Relaxed point defects in ZrScN2 (I41/amd)

Each is one defect in a periodic cell, named by the atoms that it adds and removes. Nearby atoms may have rearranged, and its site needn't be the most stable one. Unless it was free, the lattice is the bulk crystal's, which may come from another functional.

One interstitial H atom (HN20Sc10Zr10), relaxed in r2SCAN with the lattice free:
41
Lattice="6.8102 -2.2714 4.5559 -4.5347 9.0857 -9.1197 9.0779 4.5426 9.1153" pbc="T T T"
Sc -2.277 9.112 -6.833
N 0.012 6.813 -4.556
Zr 2.272 6.82 -4.562
Sc 0.01 9.092 -4.56
N -0.009 4.551 -2.289
Zr 2.271 4.551 -2.294
N 2.202 6.746 -2.348
Zr 2.306 9.08 -2.261
N 2.265 11.364 -2.281
H 3.41 7.98 -1.149
Sc 2.277 2.285 -0.002
N 2.272 4.562 0
Zr 4.541 4.555 -0.016
Sc 2.282 6.843 -0.019
Zr 4.515 9.077 -0.036
N 6.815 9.103 0.003
N 4.547 11.362 -0.025
N 4.621 6.749 0.052
N 6.824 11.368 2.249
N 4.533 0.009 2.295
Zr 4.534 2.278 2.273
N 4.556 4.559 2.282
Sc 6.817 4.554 2.273
Zr 4.546 6.824 2.264
N 6.818 6.824 2.264
Sc 6.819 9.079 2.265
N 6.815 4.54 4.542
N 6.811 9.11 4.533
Sc 9.084 9.091 4.548
N 6.813 0.011 4.551
Zr 6.832 2.289 4.557
Zr 6.819 6.83 4.566
N 8.999 6.904 4.653
N 9.166 0.092 6.727
Sc 9.088 2.282 6.818
N 9.083 4.556 6.817
Sc 9.077 6.83 6.826
N 11.355 6.821 6.828
Sc 11.34 2.274 9.115
N 11.346 4.55 9.12
Zr 13.611 2.294 11.381
